Relaxed surfaces of Ag2CdSiTe4 (I-42m)

Miller indices refer to the conventional cell with roughly a = 6.3 Å, c = 12.6 Å. A slab's termination, or an adsorbate's site, needn't be the most stable one. Unless it was free, the lattice is the bulk crystal's, which may come from another functional.

A (001) slab (4 Ag, 2 Cd, 2 Si and 8 Te atoms), relaxed in r2SCAN:
16
Lattice="6.3057 0 0 0 6.3057 0 0 0 27.0983" pbc="T T F"
Ag 0 3.153 8.511
Te 2.006 1.519 8.799
Te 4.299 4.787 8.799
Cd 0 0 10.3
Si 3.153 3.153 10.398
Te 4.681 1.799 11.919
Te 1.625 4.506 11.919
Ag 3.153 0 13.32
Ag 0 3.153 13.778
Te 1.528 1.354 15.18
Te 4.777 4.952 15.18
Si 0 0 16.7
Cd 3.153 3.153 16.798
Te 5.159 1.634 18.3
Te 1.147 4.671 18.3
Ag 3.153 0 18.587

A (001) slab (4 Ag, 2 Cd, 2 Si and 8 Te atoms), relaxed in r2SCAN with the first 8 atoms held:
16
Lattice="6.3057 0 0 0 6.3057 0 0 0 25.4611" pbc="T T F"
Te 4.875 1.431 10.275
Te 1.431 4.875 10.275
Ag 3.153 0 11.912
Ag 0 3.153 11.912
Te 1.722 1.722 13.549
Te 4.584 4.584 13.549
Cd 0 0 15.086
Si 3.153 3.153 15.086
Te 1.4 1.4 7.174
Te 4.906 4.906 7.174
Cd 3.153 3.153 8.6
Si 0 0 8.693
Te 4.629 1.677 16.719
Te 1.677 4.629 16.719
Ag 3.153 0 18.042
Ag 0 3.153 18.042

A (102) slab (10 Ag, 5 Cd, 5 Si and 20 Te atoms), relaxed in r2SCAN:
40
Lattice="6.3057 0 0 0 17.8968 0 0 0 23.6254" pbc="T T F"
Te 4.703 9.016 6.651
Te 4.526 17.709 7.082
Te 4.713 13.683 7.325
Te 4.988 4.479 7.44
Cd 3.52 6.909 7.908
Ag 3.728 11.161 7.94
Ag 3.616 2.196 8.057
Si 3.562 15.71 8.087
Ag 5.727 9.073 9.167
Ag 5.925 0.165 9.452
Te 1.585 15.859 9.541
Te 1.334 2.376 9.553
Si 6.282 4.537 9.578
Te 1.211 6.758 9.588
Te 1.624 11.014 9.705
Cd 0.049 13.342 9.698
Te 4.763 4.638 11.653
Ag 3.018 6.848 11.662
Te 4.531 9.169 11.71
Cd 3.103 2.283 11.813
Si 3.029 11.232 11.813
Te 4.531 13.294 11.916
Ag 3.018 15.615 11.964
Te 4.763 17.825 11.972
Cd 0.049 9.122 13.928
Te 1.624 11.449 13.92
Si 6.282 0.029 14.047
Te 1.211 15.705 14.037
Te 1.334 2.19 14.072
Te 1.585 6.604 14.084
Ag 5.925 4.401 14.173
Ag 5.727 13.39 14.459
Si 3.562 6.754 15.538
Ag 3.616 2.37 15.568
Ag 3.728 11.302 15.685
Cd 3.52 15.554 15.718
Te 4.988 0.087 16.185
Te 4.713 8.78 16.3
Te 4.526 4.754 16.543
Te 4.703 13.447 16.975

A (101) slab (12 Ag, 6 Cd, 6 Si and 24 Te atoms), relaxed in r2SCAN with the first 26 atoms held:
48
Lattice="7.7584 0 0 -2.6333 11.5232 0 0 0 31.3432" pbc="T T F"
Ag 3.879 5.176 11.436
Ag -1.317 10.938 11.436
Te 1.258 4.457 11.989
Te 3.821 10.218 11.989
Cd 5.196 1.14 12.848
Cd 0 6.901 12.848
Te 2.538 0.437 13.706
Te 5.101 6.199 13.706
Ag 1.317 2.865 14.26
Ag 3.879 8.627 14.26
Te 6.454 2.465 15.074
Te 1.258 8.227 15.074
Si 5.196 4.59 15.672
Si 0 10.352 15.672
Te 2.775 4.101 16.269
Te 5.338 9.863 16.269
Ag 6.513 0.554 17.084
Ag 1.317 6.316 17.084
Te 6.454 5.597 17.637
Te 1.258 11.358 17.637
Cd 2.633 2.279 18.495
Cd 5.196 8.041 18.495
Te -0.024 1.577 19.354
Te 2.538 7.338 19.354
Ag 6.513 4.005 19.907
Ag 1.317 9.766 19.907
Te -0.035 4.828 7.885
Te 2.444 10.28 7.889
Ag 4.435 1.094 9.05
Cd 4.569 11.457 9.098
Ag -1.381 6.79 9.177
Te 3.671 6.88 9.266
Te 1.607 1.498 9.425
Si 0.111 3.551 9.927
Si 2.543 8.928 10.076
Te 0.067 8.651 10.626
Te 5.453 2.949 10.677
Te 3.87 3.579 20.648
Te -1.4 9.404 20.698
Si 2.448 5.614 21.279
Si -0.01 0.085 21.404
Te 2.615 11.287 21.917
Te 0.158 5.072 22.076
Ag 6.062 7.079 22.111
Ag 2.999 1.714 22.339
Cd 3.524 8.783 22.353
Te 3.703 6.308 23.398
Te 0.922 0.688 23.579

A (103) slab (6 Ag, 3 Cd, 3 Si and 12 Te atoms), relaxed in r2SCAN with the first 10 atoms held:
24
Lattice="6.3057 0 0 -3.1529 11.392 0 0 0 24.5437" pbc="T T F"
Ag 3.153 10.543 10.315
Te 1.431 1.494 10.714
Si 0 3.539 11.193
Te 1.431 5.583 11.673
Ag 0 7.926 12.072
Te 1.722 10.026 12.634
Cd 3.153 0.921 12.951
Te 4.875 3.208 13.267
Ag 3.153 5.308 13.829
Te -1.722 7.65 14.229
Te 1.532 6.718 7.269
Te 1.548 10.772 7.979
Si 0.542 8.6 8.395
Te 5.141 3.871 8.98
Ag 3.698 1.572 9.215
Cd 3.207 5.877 9.437
Te -1.488 8.383 9.775
Si 3.258 9.778 14.673
Ag 0.584 3.488 14.985
Te 1.288 0.614 15.121
Cd 0.628 7.091 15.785
Ag 0.142 10.846 16.308
Te 2.133 4.935 16.491
Te 2.149 9.3 16.895
